Relaxed surfaces of BiCu3S4 (Pmn21)

Miller indices refer to the conventional cell with roughly a = 7.7 Å, b = 6.6 Å, c = 6.5 Å. A slab's termination, or an adsorbate's site, needn't be the most stable one. Unless it was free, the lattice is the bulk crystal's, which may come from another functional.

A (010) slab with O added as an adsorbate (4 Bi, 12 Cu, 1 O and 16 S atoms), relaxed in RPBE with the first 16 atoms held:
33
Lattice="6.5501 0 0 0 7.8197 0 0 0 25.8955" pbc="T T F"
S 0.987 2.132 5.941
S 0.987 5.687 5.941
Cu 3.101 2.012 6.59
Cu 3.101 5.808 6.59
S 4.296 3.91 6.917
Cu 0.119 3.91 7.134
Bi 0.083 0 7.171
S 3.889 0 7.219
S 0.525 3.91 9.42
Cu 3.331 0 9.488
Bi 3.306 3.91 9.454
S 1.02 0 9.709
Cu 0.066 1.95 10.569
Cu 0.066 5.87 10.569
S 4.301 1.747 10.701
S 4.301 6.073 10.701
S 1.034 2.098 12.691
S 1.031 5.689 12.699
Cu 3.361 1.974 12.818
Cu 3.35 5.897 12.831
S 4.308 3.935 13.692
Cu 0.09 3.887 13.845
S 3.941 0.041 14.012
Bi 0.146 7.796 14.085
S 0.707 3.81 16.116
Bi 3.432 3.753 16.162
Cu 3.484 7.559 16.248
S 1.2 7.636 16.794
Cu 0.163 1.78 16.85
Cu 6.495 5.786 16.882
S 4.562 1.434 17.445
S 4.334 5.795 17.436
O 4.372 1.46 18.946

A (010) slab with O added as an adsorbate (4 Bi, 12 Cu, 1 O and 16 S atoms), relaxed in RPBE with the first 16 atoms held:
33
Lattice="6.5501 0 0 0 7.8197 0 0 0 25.8955" pbc="T T F"
S 0.987 2.132 5.941
S 0.987 5.687 5.941
Cu 3.101 2.012 6.59
Cu 3.101 5.808 6.59
S 4.296 3.91 6.917
Cu 0.119 3.91 7.134
Bi 0.083 0 7.171
S 3.889 0 7.219
S 0.525 3.91 9.42
Cu 3.331 0 9.488
Bi 3.306 3.91 9.454
S 1.02 0 9.709
Cu 0.066 1.95 10.569
Cu 0.066 5.87 10.569
S 4.301 1.747 10.701
S 4.301 6.073 10.701
S 1.024 2.142 12.698
S 1.049 5.699 12.673
Cu 3.345 1.953 12.83
Cu 3.371 5.841 12.83
S 4.282 3.886 13.704
Cu 0.051 3.943 13.837
Bi 0.124 0.017 14.034
S 3.888 7.812 14.009
S 0.695 4.03 16.122
Cu 3.587 0.344 16.268
Bi 3.397 4.307 16.252
S 1.201 0.289 16.633
Cu 0.209 6.099 16.811
Cu 6.351 2.029 16.894
S 4.205 2.175 17.482
S 4.865 6.865 17.796
O 4 5.617 18.26

A (010) slab with O added as an adsorbate (4 Bi, 12 Cu, 1 O and 16 S atoms), relaxed in RPBE with the first 16 atoms held:
33
Lattice="6.5501 0 0 0 7.8197 0 0 0 25.8955" pbc="T T F"
S 0.987 2.132 5.941
S 0.987 5.687 5.941
Cu 3.101 2.012 6.59
Cu 3.101 5.808 6.59
S 4.296 3.91 6.917
Cu 0.119 3.91 7.134
Bi 0.083 0 7.171
S 3.889 0 7.219
S 0.525 3.91 9.42
Cu 3.331 0 9.488
Bi 3.306 3.91 9.454
S 1.02 0 9.709
Cu 0.066 1.95 10.569
Cu 0.066 5.87 10.569
S 4.301 1.747 10.701
S 4.301 6.073 10.701
S 1.032 2.148 12.697
S 1.041 5.659 12.683
Cu 3.353 1.957 12.829
Cu 3.344 5.868 12.83
S 4.295 3.908 13.693
Cu 0.058 3.903 13.875
S 3.877 0.001 14.021
Bi 0.087 7.813 13.974
S 0.658 3.926 16.155
Bi 3.339 4.078 16.195
Cu 3.464 0.199 16.279
S 1.101 0.11 16.525
Cu 6.351 1.914 16.872
Cu 0.235 5.929 17.044
S 4.223 2.011 17.476
S 3.804 6.355 17.831
O 5.291 6.104 18.298

A (010) slab with OH added as an adsorbate (4 Bi, 12 Cu, 1 H, 1 O and 16 S atoms), relaxed in RPBE with the first 16 atoms held:
34
Lattice="6.5501 0 0 0 7.8197 0 0 0 25.8955" pbc="T T F"
S 0.987 2.132 5.941
S 0.987 5.687 5.941
Cu 3.101 2.012 6.59
Cu 3.101 5.808 6.59
S 4.296 3.91 6.917
Cu 0.119 3.91 7.134
Bi 0.083 0 7.171
S 3.889 0 7.219
S 0.525 3.91 9.42
Cu 3.331 0 9.488
Bi 3.306 3.91 9.454
S 1.02 0 9.709
Cu 0.066 1.95 10.569
Cu 0.066 5.87 10.569
S 4.301 1.747 10.701
S 4.301 6.073 10.701
S 1.034 2.118 12.703
S 0.999 5.78 12.698
Cu 3.382 1.956 12.839
Cu 3.321 5.819 12.808
S 4.308 3.912 13.645
Cu 0.058 3.971 13.803
S 3.917 7.765 13.897
Bi 0.116 0.091 14.208
S 0.855 3.966 15.964
Cu 3.853 7.449 16.216
Bi 3.633 3.661 16.387
S 5.312 1.493 16.565
S 1.568 7.571 16.757
Cu 0.169 5.865 16.912
Cu 0.852 1.916 17.159
S 4.604 5.81 17.598
O 2.408 2.585 18.138
H 2.928 1.862 18.533

A (010) slab with OH added as an adsorbate (4 Bi, 12 Cu, 1 H, 1 O and 16 S atoms), relaxed in RPBE with the first 16 atoms held:
34
Lattice="6.5501 0 0 0 7.8197 0 0 0 25.8955" pbc="T T F"
S 0.987 2.132 5.941
S 0.987 5.687 5.941
Cu 3.101 2.012 6.59
Cu 3.101 5.808 6.59
S 4.296 3.91 6.917
Cu 0.119 3.91 7.134
Bi 0.083 0 7.171
S 3.889 0 7.219
S 0.525 3.91 9.42
Cu 3.331 0 9.488
Bi 3.306 3.91 9.454
S 1.02 0 9.709
Cu 0.066 1.95 10.569
Cu 0.066 5.87 10.569
S 4.301 1.747 10.701
S 4.301 6.073 10.701
S 1.057 2.139 12.667
S 1.035 5.674 12.695
Cu 3.362 1.957 12.83
Cu 3.343 5.928 12.837
S 4.298 3.948 13.68
Cu 0.096 3.879 13.864
S 3.879 0.035 14.045
Bi 0.101 7.813 13.992
Bi 3.52 3.504 16.146
S 0.826 3.757 16.112
Cu 3.514 7.696 16.353
S 1.152 7.658 16.528
Cu 6.499 5.772 16.729
Cu 6.539 1.805 16.904
S 4.317 5.684 17.248
S 4.597 1.252 17.899
H 4.74 7.215 19.054
O 5.009 0.317 19.262

A (010) slab (4 Bi, 12 Cu and 16 S atoms), relaxed in RPBE with the first 16 atoms held:
32
Lattice="6.5501 0 0 0 7.8197 0 0 0 25.8955" pbc="T T F"
S 0.987 2.132 5.941
S 0.987 5.687 5.941
Cu 3.101 2.012 6.59
Cu 3.101 5.808 6.59
S 4.296 3.91 6.917
Cu 0.119 3.91 7.134
Bi 0.083 0 7.171
S 3.889 0 7.219
S 0.525 3.91 9.42
Cu 3.331 0 9.488
Bi 3.306 3.91 9.454
S 1.02 0 9.709
Cu 0.066 1.95 10.569
Cu 0.066 5.87 10.569
S 4.301 1.747 10.701
S 4.301 6.073 10.701
S 1.022 2.155 12.701
S 1.021 5.667 12.703
Cu 3.342 1.966 12.827
Cu 3.342 5.858 12.827
S 4.302 3.913 13.69
Cu 0.069 3.91 13.916
Bi 0.041 0 13.972
S 3.805 0.003 13.972
S 0.6 3.915 16.187
Bi 3.348 3.918 16.213
Cu 3.403 0.011 16.257
S 1.033 0.008 16.522
Cu 6.386 1.9 16.834
Cu 6.389 5.931 16.827
S 4.263 6.041 17.447
S 4.259 1.796 17.452

A (010) slab with H added as an adsorbate (4 Bi, 12 Cu, 1 H and 16 S atoms), relaxed in RPBE with the first 24 atoms held:
33
Lattice="6.5501 0 0 0 7.8197 0 0 0 25.8955" pbc="T T F"
S 0.987 2.132 5.941
S 0.987 5.687 5.941
Cu 3.101 2.012 6.59
Cu 3.101 5.808 6.59
S 4.296 3.91 6.917
Cu 0.119 3.91 7.134
Bi 0.083 0 7.171
S 3.889 0 7.219
S 0.525 3.91 9.42
Cu 3.331 0 9.488
Bi 3.306 3.91 9.454
S 1.02 0 9.709
Cu 0.066 1.95 10.569
Cu 0.066 5.87 10.569
S 4.301 1.747 10.701
S 4.301 6.073 10.701
S 1.026 2.163 12.694
S 1.026 5.657 12.694
Cu 3.341 1.96 12.827
Cu 3.341 5.86 12.827
S 4.296 3.91 13.686
Bi 0.031 0 13.941
Cu 0.056 3.91 13.907
S 3.8 0 13.975
Cu 3.1 7.101 15.96
S 0.731 3.861 16.127
Bi 3.445 3.482 16.273
S 0.951 7.699 16.51
Cu 6.286 5.817 16.769
Cu 0.056 1.91 17.044
S 4.129 5.715 17.387
H 4.305 0.835 18.321
S 4.864 2.064 18.462

A (010) slab with H added as an adsorbate (4 Bi, 12 Cu, 1 H and 16 S atoms), relaxed in RPBE with the first 24 atoms held:
33
Lattice="6.5501 0 0 0 7.8197 0 0 0 25.8955" pbc="T T F"
S 0.987 2.132 5.941
S 0.987 5.687 5.941
Cu 3.101 2.012 6.59
Cu 3.101 5.808 6.59
S 4.296 3.91 6.917
Cu 0.119 3.91 7.134
Bi 0.083 0 7.171
S 3.889 0 7.219
S 0.525 3.91 9.42
Cu 3.331 0 9.488
Bi 3.306 3.91 9.454
S 1.02 0 9.709
Cu 0.066 1.95 10.569
Cu 0.066 5.87 10.569
S 4.301 1.747 10.701
S 4.301 6.073 10.701
S 1.026 2.163 12.694
S 1.026 5.657 12.694
Cu 3.341 1.96 12.827
Cu 3.341 5.86 12.827
S 4.296 3.91 13.686
Bi 0.031 0 13.941
Cu 0.056 3.91 13.907
S 3.8 0 13.975
Bi 3.442 3.514 16.135
S 0.753 3.772 16.138
Cu 3.449 7.635 16.29
S 1.094 7.661 16.457
Cu 6.403 5.797 16.7
Cu 6.48 1.815 16.893
S 4.235 5.672 17.251
S 4.565 1.177 17.916
H 5.059 0.188 18.709
